Relaxed point defects in BiAg2CuAl4O12 (Immm)

Each is one defect in a periodic cell, named by the atoms that it adds and removes. Nearby atoms may have rearranged, and its site needn't be the most stable one. Unless it was free, the lattice is the bulk crystal's, which may come from another functional.

One O vacancy (Ag8Al16Bi4Cu4O47), relaxed in r2SCAN:
79
Lattice="0 -7.2116 -7.2659 -7.3779 7.2116 0 -14.7559 14.4231 -14.5318" pbc="T T T"
O -16.991 10.752 -20.357
Al -20.249 12.629 -19.991
O -20.776 14.463 -19.667
O -18.418 12.991 -19.476
Ag -14.756 7.251 -18.175
O -16.244 9.45 -18.221
O -16.241 12.152 -18.159
O -18.451 12.991 -16.848
O -13.385 7.255 -16.708
Al -12.933 5.456 -16.36
Al -16.63 12.607 -16.356
Al -20.26 16.236 -16.359
O -17.104 10.819 -16.017
O -14.756 9.474 -15.844
O -14.756 12.216 -15.811
Bi -14.756 14.288 -14.591
O -12.579 5.868 -14.536
Ag -11.083 7.209 -14.539
O -12.572 8.559 -14.534
Cu -14.756 10.826 -14.535
O -16.95 13.078 -14.535
O -16.955 15.773 -14.486
O -14.756 9.464 -13.242
O -14.756 12.22 -13.247
O -9.73 3.609 -13.056
O -12.403 10.82 -13.056
Al -9.195 1.816 -12.713
Al -9.263 5.418 -12.725
Al -12.939 9.028 -12.713
Al -16.893 16.143 -12.647
O -13.424 7.219 -12.384
O -16.114 14.463 -12.401
O -11.094 5.779 -12.21
O -11.188 8.585 -12.178
O -8.841 2.274 -10.876
O -8.893 4.968 -10.921
Cu -11.127 7.192 -10.87
O -13.293 9.486 -10.876
Ag -14.756 10.842 -10.894
O -13.24 12.179 -10.921
Bi -10.987 3.668 -10.835
Bi -11.146 10.879 -10.835
O -11.061 5.78 -9.582
O -11.096 8.626 -9.564
O -6.029 -0.016 -9.391
O -8.748 7.255 -9.442
Al -5.504 -1.816 -9.09
Al -9.201 5.456 -9.094
Al -9.251 9.025 -9.093
Al -9.197 1.802 -9.044
Al -5.559 1.802 -9.044
O -9.683 3.623 -8.762
O -12.451 10.835 -8.762
O -7.378 5.135 -8.658
O -7.378 2.185 -8.452
Ag -3.656 -3.609 -7.271
O -5.183 -1.345 -7.269
Cu -7.378 3.733 -7.339
O -9.555 5.868 -7.27
Ag -11.051 7.209 -7.273
Bi -7.378 7.198 -7.261
O -9.562 8.559 -7.268
Ag -11.1 10.814 -7.271
O -5.179 1.35 -7.22
O -7.378 5.034 -5.959
O -5.143 3.541 -5.825
Al -5.241 1.72 -5.381
Al -9.203 5.396 -5.446
Al -5.552 5.396 -5.446
O -8.71 7.219 -5.118
O -3.568 1.373 -4.912
O -5.89 2.238 -3.69
Ag -7.378 3.589 -3.67
Cu -3.629 -0.02 -3.604
O -5.893 4.941 -3.627
Ag -7.378 7.206 -3.628
O -3.66 1.414 -2.299
O -1.349 -0.016 -2.125
O -5.03 3.608 -1.485
